Relaxed structures from a DFT study of the aqueous cleavage of the Si-O bond of Si(OH)F2-OSiH3 (a cluster model of SiO2) by OH⁻ with N(CH3)4⁺; 3 further explicit waters, its parts already together

They can include metastable forms and fragments. Learned potentials proposed many of the starting structures.

The reactants' complex (4 C, 2 F, 23 H, 1 N, 6 O and 2 Si atoms, singlet), relaxed in B3LYP-D4 in a continuum of water:
38
pbc="F F F"
O -0.609 0.83 1.92
Si -1.515 1.815 1.111
F -2.359 2.817 2.058
F -2.69 1.061 0.296
O -0.775 2.752 0.015
Si 0.634 3.459 -0.474
O -0.922 -1.823 2.067
C 0.444 -2.04 -3.127
N -0.149 -1.099 -2.122
C -1.447 -1.656 -1.621
C 0.801 -0.932 -0.974
C -0.395 0.229 -2.771
O -0.313 0.791 4.606
O 1.873 -1.978 2.433
O 2.061 0.761 1.785
H -0.867 -0.83 1.998
H 0.285 4.521 -1.445
H 1.334 4.049 0.692
H 1.503 2.452 -1.123
H -1.414 -1.988 2.884
H -0.26 -2.149 -3.96
H 0.613 -3.008 -2.64
H 1.393 -1.619 -3.48
H -2.125 -1.78 -2.474
H -1.25 -2.623 -1.144
H -1.87 -0.953 -0.896
H 1.736 -0.506 -1.354
H 0.98 -1.915 -0.525
H 0.348 -0.261 -0.238
H 0.563 0.628 -3.125
H -0.837 0.903 -2.03
H -1.084 0.084 -3.611
H 0.343 0.092 4.741
H -0.438 0.824 3.622
H 2.057 -1.034 2.232
H 0.897 -2.035 2.342
H 1.069 0.845 1.827
H 2.389 1.319 2.506

The products' complex (4 C, 2 F, 23 H, 1 N, 6 O and 2 Si atoms, singlet), relaxed in B3LYP-D4 in a continuum of water:
38
pbc="F F F"
O -0.251 1.25 2.793
Si -1.495 1.72 1.863
F -0.893 2.802 0.813
F -2.403 2.684 2.801
O -2.663 0.527 -1.396
Si -2.176 1.765 -2.364
O -2.34 0.614 1.14
C 1.946 1.248 -0.164
N 2.056 -0.162 -0.662
C 3.017 -0.922 0.2
C 0.708 -0.817 -0.605
C 2.547 -0.154 -2.078
O 0.23 -1.373 3.024
O -2.348 -2.27 -1.325
O -1.951 -1.96 1.48
H -0.055 0.277 2.892
H -2.777 3.057 -1.94
H -2.627 1.444 -3.74
H -0.698 1.92 -2.368
H -2.532 0.597 -0.384
H 1.583 1.224 0.869
H 1.237 1.787 -0.803
H 2.938 1.712 -0.213
H 2.642 -0.911 1.23
H 3.997 -0.435 0.144
H 3.079 -1.952 -0.173
H 0.015 -0.241 -1.225
H 0.802 -1.84 -0.986
H 0.369 -0.827 0.435
H 1.827 0.4 -2.692
H 3.528 0.335 -2.103
H 2.627 -1.191 -2.424
H -0.545 -1.726 2.518
H 0.097 -1.673 3.936
H -2.455 -1.31 -1.5
H -2.195 -2.297 -0.356
H -2.697 -2.325 1.979
H -2.146 -0.976 1.383

An intermediate (4 C, 2 F, 23 H, 1 N, 6 O and 2 Si atoms, singlet), relaxed in B3LYP-D4 in a continuum of water:
38
pbc="F F F"
O 0.305 1.922 0.095
Si 1.595 1.271 0.953
F 1.345 2.437 2.221
F 1.85 0.158 -0.321
O 1.312 0.014 2.006
Si 0.854 -0.112 3.579
O 3.16 1.832 0.723
C -0.903 -2.469 0.688
N -1.828 -1.654 -0.165
C -2.318 -0.474 0.62
C -1.091 -1.175 -1.381
C -2.995 -2.495 -0.585
O -0.328 2.121 -2.564
O 1.973 0.619 -3.032
O 3.876 2.462 -1.937
H -0.13 2.651 0.56
H -0.452 0.549 3.821
H 0.716 -1.558 3.876
H 1.87 0.466 4.494
H 3.402 2.554 1.321
H -0.065 -1.834 0.993
H -1.458 -2.819 1.567
H -0.546 -3.321 0.097
H -1.455 0.137 0.904
H -3 0.105 -0.013
H -2.84 -0.842 1.511
H -0.77 -2.051 -1.958
H -0.223 -0.594 -1.056
H -1.771 -0.555 -1.977
H -2.617 -3.356 -1.149
H -3.525 -2.83 0.314
H -3.655 -1.886 -1.213
H -0.112 2.068 -1.601
H -0.239 3.059 -2.788
H 1.97 0.29 -2.111
H 1.16 1.172 -3.054
H 3.268 1.879 -2.44
H 3.665 2.257 -1

An intermediate (4 C, 2 F, 23 H, 1 N, 6 O and 2 Si atoms, singlet), relaxed in B3LYP-D4 in a continuum of water:
38
pbc="F F F"
O 1.671 0.125 1.233
Si 2.551 0.402 -0.108
F 4.178 0.23 -0.032
F 2.699 2.06 0.196
O 1.85 0.635 -1.587
Si 1.53 1.94 -2.541
O 0.816 -2.228 1.853
C -2.144 -0.133 1.195
N -2.226 0.971 0.184
C -1.753 0.466 -1.145
C -1.36 2.114 0.622
C -3.646 1.437 0.064
O 0.17 -2.532 -0.609
O 2.586 -1.463 -0.585
O 3.242 -2.962 1.489
H 1.318 -0.804 1.482
H 2.787 2.625 -2.93
H 0.857 1.427 -3.758
H 0.633 2.908 -1.868
H 0.261 -2.287 2.642
H -2.493 0.253 2.16
H -1.103 -0.464 1.267
H -2.783 -0.958 0.859
H -1.831 1.281 -1.874
H -2.388 -0.376 -1.444
H -0.713 0.139 -1.043
H -1.725 2.474 1.591
H -0.33 1.754 0.711
H -1.425 2.908 -0.131
H -3.977 1.798 1.045
H -4.263 0.591 -0.26
H -3.685 2.245 -0.675
H 0.284 -2.498 0.407
H 0.194 -3.471 -0.845
H 2.971 -2.056 0.132
H 1.674 -1.854 -0.757
H 2.275 -2.79 1.771
H 3.299 -3.909 1.291
